Be4Fe3RuSi4 (Imm2)

This crystal was derived from BeOsSi (I4mm; itself a constructed crystal) by replacing Os by Ru, then replacing 75% of the Ru by Fe in an ordered pattern.

Method
VASP relaxed the cell in r2SCAN, with PBE PAW potentials (Be, Si, Fe, Ru_pv), a 450 eV cutoff, Gaussian smearing of 0.1 eV. That geometry also served for the hybrid HSE06 (VASP). A copy was also relaxed with PBEsol (Quantum ESPRESSO) and the machine-learned potential SevenNet-0.

Computing times, on virtual CPUs of a shared Intel Xeon server
Method | k-points | One run
r2SCAN (VASP) | 9×9×9 | not given
PBEsol (Quantum ESPRESSO) | 9×9×9 | 2.6 min on 8 CPUs
mTASK (VASP) | 9×9×9 | not given
HSE06 (VASP) | 5×5×5 | not given
SevenNet-0 | n/a | under 1 s on 1 CPU
One run is the wall time to compute the 12-atom cell from scratch, at fixed geometry with those k-points, plus any analysis of its bands, orbitals and charges, which differs between methods.

The properties listed below are for a state with no moment on Fe.

Properties
Property | Method and value
Band gap (eV) | r2SCAN gives 0.27, HSE06 gives 1.16, PBEsol gives 0.05
Formation energy (eV/atom) | r2SCAN gives −0.319, PBEsol gives −0.498, SevenNet-0 gives −0.410
Volume per atom (Å³) | r2SCAN gives 9.99, PBEsol gives 9.96, SevenNet-0 gives 10.28
Bulk modulus (GPa) | SevenNet-0 gives 197

Stability
At 0 K, SevenNet-0 finds no imaginary vibration in a supercell of 24 atoms. Its r2SCAN energy of mixing from BeRuSi and BeFeSi in the I4mm structure is +22 meV/atom.

Structure
The crystal is orthorhombic (Imm2). Its primitive cell in fractional coordinates:
a, b, c = 4.023, 5.827, 5.827 Å; α, β, γ = 87.31°, 110.19°, 110.19°
Be 0.6623 0.1623 0.1623
Be 0.6572 0.6572 0.6572
Be 0.1598 0.4138 0.9059
Be 0.1598 0.9059 0.4138
Si 0.8303 0.5746 0.086
Si 0.8303 0.086 0.5746
Si 0.3264 0.8264 0.8264
Si 0.3379 0.3379 0.3379
Ru 0.0016 0.0016 0.0016
Fe 0.0018 0.5018 0.5018
Fe 0.501 0.2521 0.7499
Fe 0.501 0.7499 0.2521